Relaxed point defects in TiSi3Ni12 (Im-3m)

Each is one defect in a periodic cell, named by the atoms that it adds and removes. Nearby atoms may have rearranged, and its site needn't be the most stable one. Unless it was free, the lattice is the bulk crystal's, which may come from another functional.

One Ti vacancy (Ni48Si12Ti3, net moment 4.7 μB), relaxed in r2SCAN:
63
Lattice="6.9824 6.9824 0 0 -6.9824 6.9824 6.9824 0 -6.9824" pbc="T T T"
Ni 5.252 0 -5.252
Ni 6.982 1.731 -5.252
Ni 5.258 -1.724 -3.499
Ni 8.707 -1.724 -3.499
Si 3.491 0 -3.491
Si 6.982 0 -3.505
Ni 5.258 1.724 -3.499
Ni 8.707 1.724 -3.499
Si 6.982 3.491 -3.491
Ti 10.474 3.491 -3.491
Ni 6.982 -1.762 -1.762
Ni 5.22 0 -1.762
Ni 8.745 0 -1.762
Ni 6.982 1.762 -1.762
Ni 5.258 -3.499 -1.724
Ni 8.707 -3.499 -1.724
Ni 3.483 -1.724 -1.724
Ni 10.481 -1.724 -1.724
Ni 1.731 0 -1.731
Ni 3.483 1.724 -1.724
Ni 10.481 1.724 -1.724
Ni 5.258 3.499 -1.724
Ni 8.707 3.499 -1.724
Ni 6.982 5.252 -1.731
Ni 5.252 -5.252 0
Si 3.491 -3.491 0
Si 6.982 -3.505 0
Ni 5.22 -1.762 0
Ni 8.745 -1.762 0
Ni 1.731 -1.731 0
Si 3.477 0 0
Ti 6.982 0 0
Si 10.488 0 0
Ni 1.731 1.731 0
Ni 5.22 1.762 0
Ni 8.745 1.762 0
Si 3.491 3.491 0
Si 6.982 3.505 0
Ni 5.252 5.252 0
Ni 5.258 -3.499 1.724
Ni 8.707 -3.499 1.724
Ni 0 -1.731 1.731
Ni 3.483 -1.724 1.724
Ni 10.481 -1.724 1.724
Ni 1.731 0 1.731
Ni 3.483 1.724 1.724
Ni 10.481 1.724 1.724
Ni 5.258 3.499 1.724
Ni 8.707 3.499 1.724
Ni 6.982 -1.762 1.762
Ni 5.22 0 1.762
Ni 8.745 0 1.762
Ni 6.982 1.762 1.762
Si 0 -3.491 3.491
Ti 3.491 -3.491 3.491
Ni 5.258 -1.724 3.499
Ni 8.707 -1.724 3.499
Si 3.491 0 3.491
Si 6.982 0 3.505
Ni 5.258 1.724 3.499
Ni 8.707 1.724 3.499
Ni 0 -5.252 5.252
Ni 5.252 0 5.252

One Ni vacancy (Ni47Si12Ti4), relaxed in r2SCAN:
63
Lattice="6.9824 6.9824 0 0 -6.9824 6.9824 6.9824 0 -6.9824" pbc="T T T"
Si 10.488 3.505 -6.974
Ni 12.225 5.236 -6.97
Ti 6.982 0.123 -6.86
Ni 6.982 -1.735 -5.2
Ni 10.444 1.747 -5.236
Si 6.982 -0.03 -3.502
Si 10.488 0.009 -3.477
Ni 5.36 1.718 -3.528
Ni 8.605 1.718 -3.528
Si 6.982 3.504 -3.478
Ti 10.432 3.478 -3.504
Ni 12.202 5.245 -3.493
Ni 6.982 -1.78 -1.78
Ni 5.229 -0.006 -1.77
Ni 8.736 -0.006 -1.77
Ni 3.514 1.72 -1.764
Ni 10.45 1.72 -1.764
Ni 6.982 -5.2 -1.735
Ni 3.473 -1.726 -1.726
Ni 10.491 -1.726 -1.726
Ni 12.225 0.012 -1.747
Ni 6.982 1.759 -1.732
Ni 5.266 3.493 -1.728
Ni 8.699 3.493 -1.728
Ni 12.202 3.49 -1.738
Ni 6.982 5.255 -1.728
Si 3.477 -3.477 0.009
Si 6.982 -3.502 -0.03
Ni 5.229 -1.77 -0.006
Ni 8.736 -1.77 -0.006
Ni 1.739 -1.747 0.012
Si 3.491 -0.004 -0.004
Ti 6.982 -0.001 -0.001
Si 10.474 -0.004 -0.004
Ni 1.79 1.768 -0.007
Ni 5.197 1.757 0.005
Ni 8.768 1.757 0.005
Ni 12.175 1.768 -0.007
Si 6.982 3.481 0.008
Ni 3.52 -5.236 1.747
Ni 5.36 -3.528 1.718
Ni 8.605 -3.528 1.718
Ni 3.514 -1.764 1.72
Ni 10.45 -1.764 1.72
Ni 5.26 3.491 1.735
Ni 8.705 3.491 1.735
Ni 6.982 -1.732 1.759
Ni 1.79 -0.007 1.768
Ni 5.197 0.005 1.757
Ni 8.768 0.005 1.757
Ni 12.175 -0.007 1.768
Ni 6.982 1.753 1.753
Si 3.477 -6.974 3.505
Si 0 -3.492 3.491
Ti 3.533 -3.504 3.478
Ni 1.762 -1.738 3.49
Ni 5.266 -1.728 3.493
Ni 8.699 -1.728 3.493
Si 6.982 0.008 3.481
Ni 5.26 1.735 3.491
Ni 8.705 1.735 3.491
Ni 1.739 -6.97 5.236
Ni 1.762 -3.493 5.245

One Si vacancy (Ni48Si11Ti4, net moment 4 μB), relaxed in r2SCAN:
63
Lattice="6.9824 6.9824 0 0 -6.9824 6.9824 6.9824 0 -6.9824" pbc="T T T"
Ni 8.742 1.762 -6.978
Ni 8.742 0.005 -5.221
Ni 6.982 1.788 -5.194
Ni 5.266 -1.722 -3.491
Ni 8.699 -1.722 -3.491
Si 3.491 0 -3.491
Si 6.982 0.055 -3.491
Ni 5.232 1.737 -3.491
Ni 8.733 1.737 -3.491
Ti 10.474 3.491 -3.491
Ni 6.982 -1.757 -1.757
Ni 5.223 0.005 -1.762
Ni 8.742 0.005 -1.762
Ni 6.982 1.788 -1.788
Ni 6.982 5.194 -1.788
Ni 8.742 6.978 -1.762
Ni 5.266 -3.491 -1.722
Ni 8.699 -3.491 -1.722
Ni 3.503 -1.724 -1.724
Ni 10.462 -1.724 -1.724
Ni 3.479 1.724 -1.724
Ni 10.486 1.724 -1.724
Ni 5.232 3.491 -1.737
Ni 8.733 3.491 -1.737
Si 6.982 3.491 -0.055
Ni 5.223 -5.221 0.005
Si 3.491 -3.491 0
Ni 5.223 -1.762 0.005
Ni 8.742 -1.762 0.005
Ti 0 0 0
Si 3.491 0 0
Ti 6.982 0 0
Si 10.474 0 0
Ni 5.223 1.762 -0.005
Ni 8.742 1.762 -0.005
Si 3.491 3.491 0
Ni 8.742 5.221 -0.005
Si 6.982 -3.491 0.055
Ni 5.232 -3.491 1.737
Ni 8.733 -3.491 1.737
Ni 3.479 -1.724 1.724
Ni 10.486 -1.724 1.724
Ni 3.503 1.724 1.724
Ni 10.462 1.724 1.724
Ni 5.266 3.491 1.722
Ni 8.699 3.491 1.722
Ni 5.223 -6.978 1.762
Ni 0 -1.757 1.757
Ni 6.982 -1.788 1.788
Ni 5.223 -0.005 1.762
Ni 8.742 -0.005 1.762
Ni 6.982 1.757 1.757
Si 0 -3.491 3.491
Ti 3.491 -3.491 3.491
Ni 5.232 -1.737 3.491
Ni 8.733 -1.737 3.491
Si 6.982 -0.055 3.491
Si 3.491 0 3.491
Ni 5.266 1.722 3.491
Ni 8.699 1.722 3.491
Ni 0 -5.225 5.225
Ni 5.223 -0.005 5.221
Ni 5.223 -1.762 6.978
